Relaxed crystal structures

Ba4AlNbO8 (Cmmm), relaxed in r2SCAN:
{"group": "Cmmm", "cell": {"a": 5.666, "b": 13.356, "c": 5.657}, "sites": [["Ba", "4i", 0, 0.3518, 0], ["Ba", "4j", 0, 0.1442, 0.5], ["Al", "2a", 0, 0, 0], ["Nb", "2c", 0.5, 0, 0.5], ["O", "4i", 0, 0.1443, 0], ["O", "4j", 0, 0.349, 0.5], ["O", "8o", 0.2504, 0, 0.2502]]}

Ba4AlVO8 (Pc), relaxed in r2SCAN:
{"group": "Pn", "cell": {"a": 5.981, "b": 7.613, "c": 10.413, "beta": 92.2}, "sites": [["Ba", "2a", 0.26, 0.0941, 0.578], ["Ba", "2a", 0.2588, 0.7354, 0.3067], ["Ba", "2a", 0.7352, 0.4086, 0.4172], ["Ba", "2a", 0.7216, 0.7267, 0.697], ["Al", "2a", 0.2436, 0.5253, 0.5824], ["V", "2a", 0.7572, 0.9711, 0.4202], ["O", "2a", 0.2926, 0.7545, 0.5722], ["O", "2a", 0.1771, 0.4285, 0.4287], ["O", "2a", 0.4961, 0.4171, 0.6322], ["O", "2a", 0.0277, 0.4749, 0.6868], ["O", "2a", 0.7444, 0.7499, 0.422], ["O", "2a", 0.7868, 0.0526, 0.5738], ["O", "2a", 0.5158, 0.0581, 0.3525], ["O", "2a", 0.9848, 0.0347, 0.3376]]}

Ba3LaAlGeO8 (Pc), relaxed in r2SCAN:
{"group": "Pn", "cell": {"a": 5.882, "b": 7.502, "c": 10.289, "beta": 93.45}, "sites": [["Ba", "2a", 0.26, 0.1075, 0.578], ["Ba", "2a", 0.259, 0.7641, 0.2926], ["Ba", "2a", 0.7385, 0.4381, 0.4077], ["La", "2a", 0.7102, 0.7261, 0.7064], ["Al", "2a", 0.254, 0.5504, 0.5676], ["Ge", "2a", 0.748, 0.9895, 0.4116], ["O", "2a", 0.348, 0.7722, 0.5558], ["O", "2a", 0.2095, 0.4503, 0.4116], ["O", "2a", 0.4984, 0.4463, 0.6413], ["O", "2a", 0.0038, 0.5214, 0.6516], ["O", "2a", 0.7367, 0.7742, 0.3487], ["O", "2a", 0.7847, 0.0143, 0.5824], ["O", "2a", 0.5047, 0.1123, 0.3579], ["O", "2a", 0.9912, 0.0882, 0.3487]]}

Ba4AlTaO8 (P21/c), relaxed in r2SCAN:
{"group": "P2_1/c", "cell": {"a": 7.488, "b": 6.031, "c": 20.686, "beta": 98.24}, "sites": [["Ba", "4e", 0.4665, 0.7408, 0.0952], ["Ba", "4e", 0.7917, 0.7753, 0.9537], ["Ba", "4e", 0.9852, 0.7477, 0.1357], ["Ba", "4e", 0.36, 0.7272, 0.2878], ["Al", "4e", 0.7701, 0.28, 0.0611], ["Ta", "4e", 0.1521, 0.2429, 0.2112], ["O", "4e", 0.7364, 0.5679, 0.0551], ["O", "4e", 0.5758, 0.1487, 0.0807], ["O", "4e", 0.2769, 0.4715, 0.1688], ["O", "4e", 0.2814, 0.0118, 0.175], ["O", "4e", 1.0021, 0.505, 0.2487], ["O", "4e", 0.9475, 0.2388, 0.13], ["O", "4e", 0.8468, 0.1943, 0.9877], ["O", "4e", 0.3136, 0.2585, 0.2917]]}

Ba3LaAlTiO8 (Pc), relaxed in r2SCAN:
{"group": "Pn", "cell": {"a": 5.919, "b": 7.52, "c": 10.396, "beta": 93.59}, "sites": [["Ba", "2a", 0.26, 0.1117, 0.578], ["Ba", "2a", 0.2575, 0.7671, 0.2919], ["Ba", "2a", 0.7416, 0.4449, 0.4073], ["La", "2a", 0.7154, 0.7232, 0.71], ["Al", "2a", 0.2598, 0.5557, 0.5666], ["Ti", "2a", 0.7491, 0.9896, 0.415], ["O", "2a", 0.3592, 0.776, 0.553], ["O", "2a", 0.2087, 0.4577, 0.4117], ["O", "2a", 0.5011, 0.4472, 0.6394], ["O", "2a", 0.011, 0.5292, 0.6504], ["O", "2a", 0.7297, 0.7744, 0.3407], ["O", "2a", 0.8, 0.0049, 0.5908], ["O", "2a", 0.5046, 0.1231, 0.3651], ["O", "2a", 0.9974, 0.0905, 0.352]]}

Ba3CaAlO4(AsO4) (Pc), relaxed in r2SCAN:
{"group": "Pn", "cell": {"a": 5.854, "b": 7.434, "c": 10.219, "beta": 92.87}, "sites": [["Ba", "2a", 0.26, 0.1014, 0.578], ["Ba", "2a", 0.2575, 0.7508, 0.2902], ["Ba", "2a", 0.7285, 0.4397, 0.4116], ["Ca", "2a", 0.6936, 0.71, 0.7105], ["Al", "2a", 0.2436, 0.5479, 0.5702], ["As", "2a", 0.7499, 0.9866, 0.4126], ["O", "2a", 0.3474, 0.7683, 0.5501], ["O", "2a", 0.1922, 0.4451, 0.4138], ["O", "2a", 0.486, 0.435, 0.6403], ["O", "2a", 0.9943, 0.5224, 0.659], ["O", "2a", 0.7447, 0.7793, 0.3472], ["O", "2a", 0.7828, 0.0016, 0.5783], ["O", "2a", 0.5112, 0.1, 0.3607], ["O", "2a", 0.9816, 0.0869, 0.3502]]}

Ba3LaAlSiO8 (Pc), relaxed in r2SCAN:
{"group": "Pn", "cell": {"a": 5.81, "b": 7.453, "c": 10.092, "beta": 92.64}, "sites": [["Ba", "2a", 0.26, 0.1043, 0.578], ["Ba", "2a", 0.2646, 0.7601, 0.2949], ["Ba", "2a", 0.7405, 0.4272, 0.4063], ["La", "2a", 0.713, 0.7336, 0.6974], ["Al", "2a", 0.2517, 0.5434, 0.5697], ["Si", "2a", 0.7534, 0.9876, 0.4098], ["O", "2a", 0.3335, 0.7693, 0.5614], ["O", "2a", 0.2187, 0.435, 0.4132], ["O", "2a", 0.4991, 0.4478, 0.6467], ["O", "2a", -0.0007, 0.5093, 0.6553], ["O", "2a", 0.7508, 0.7745, 0.3783], ["O", "2a", 0.7713, 0.0303, 0.5702], ["O", "2a", 0.5215, 0.0876, 0.3461], ["O", "2a", 0.9828, 0.0756, 0.3451]]}

Ba3LaAlGeO8 (P21/m), relaxed in r2SCAN:
{"group": "P2_1/m", "cell": {"a": 7.501, "b": 5.869, "c": 10.205, "beta": 91.67}, "sites": [["Ba", "2e", 0.6478, 0.25, 0.4255], ["Ba", "2e", 0.1631, 0.25, 0.0881], ["Ba", "2e", 0.5054, 0.25, 0.8008], ["La", "2e", 0.0004, 0.25, 0.6866], ["Al", "2e", 0.2023, 0.25, 0.4185], ["Ge", "2e", 0.7351, 0.25, 0.0903], ["O", "4f", 0.2586, 0.0051, 0.3294], ["O", "2e", 0.3193, 0.25, 0.572], ["O", "2e", 0.9746, 0.25, 0.4515], ["O", "2e", 0.5026, 0.25, 0.0864], ["O", "2e", 0.8288, 0.25, 0.9334], ["O", "4f", 0.8168, 0.0055, 0.1709]]}

Ba3LaAlGeO8 (P21), relaxed in r2SCAN:
{"group": "P2_1", "cell": {"a": 7.497, "b": 5.868, "c": 10.191, "beta": 91.59}, "sites": [["Ba", "2a", 0.6514, 0.2547, 0.4256], ["Ba", "2a", 0.1633, 0.2311, 0.0883], ["Ba", "2a", 0.5048, 0.25, 0.8007], ["La", "2a", -0.0001, 0.2269, 0.6859], ["Al", "2a", 0.2029, 0.2541, 0.4185], ["Ge", "2a", 0.7352, 0.2345, 0.0908], ["O", "2a", 0.2407, 1.0093, 0.3236], ["O", "2a", 0.2782, 0.4971, 0.3348], ["O", "2a", 0.3194, 0.232, 0.5714], ["O", "2a", 0.9808, 0.327, 0.4521], ["O", "2a", 0.503, 0.2164, 0.0854], ["O", "2a", 0.8304, 0.2249, 0.9342], ["O", "2a", 0.8238, 0.0048, 0.1821], ["O", "2a", 0.8075, 0.4907, 0.1638]]}
